Relaxed crystal structures

VSBr (Pmmn), relaxed in r2SCAN+rVV10:
{"group": "Pmmn", "origin": 2, "cell": {"a": 3.46, "b": 4.869, "c": 7.935}, "sites": [["V", "2a", 0.25, 0.25, 0.1257], ["S", "2b", 0.25, 0.75, 0.0847], ["Br", "2b", 0.25, 0.75, 0.6418]]}

CrTeI (Pmmn), relaxed in r2SCAN+rVV10:
{"group": "Pmmn", "origin": 2, "cell": {"a": 3.92, "b": 5.46, "c": 8.436}, "sites": [["Cr", "2a", 0.25, 0.25, 0.1378], ["Te", "2b", 0.25, 0.75, 0.0865], ["I", "2b", 0.25, 0.75, 0.6371]]}

CrSeAt (Pmmn), relaxed in r2SCAN+rVV10:
{"group": "Pmmn", "origin": 2, "cell": {"a": 3.841, "b": 4.987, "c": 8.978}, "sites": [["Cr", "2a", 0.25, 0.25, 0.1163], ["Se", "2b", 0.25, 0.75, 0.0688], ["At", "2b", 0.25, 0.75, 0.6554]]}

CrNCl (Pmmn), relaxed in r2SCAN+rVV10:
{"group": "Pmmn", "origin": 2, "cell": {"a": 3.178, "b": 3.884, "c": 7.573}, "sites": [["Cr", "2a", 0.25, 0.25, 0.0941], ["N", "2b", 0.25, 0.75, 0.0455], ["Cl", "2b", 0.25, 0.75, 0.6727]]}

CrO2 (Pmmn), relaxed in r2SCAN+rVV10:
{"group": "Pmmn", "origin": 2, "cell": {"a": 2.874, "b": 3.691, "c": 5.833}, "sites": [["Cr", "2a", 0.25, 0.25, 0.1736], ["O", "2b", 0.25, 0.75, 0.0827], ["O", "2b", 0.25, 0.75, 0.6458]]}
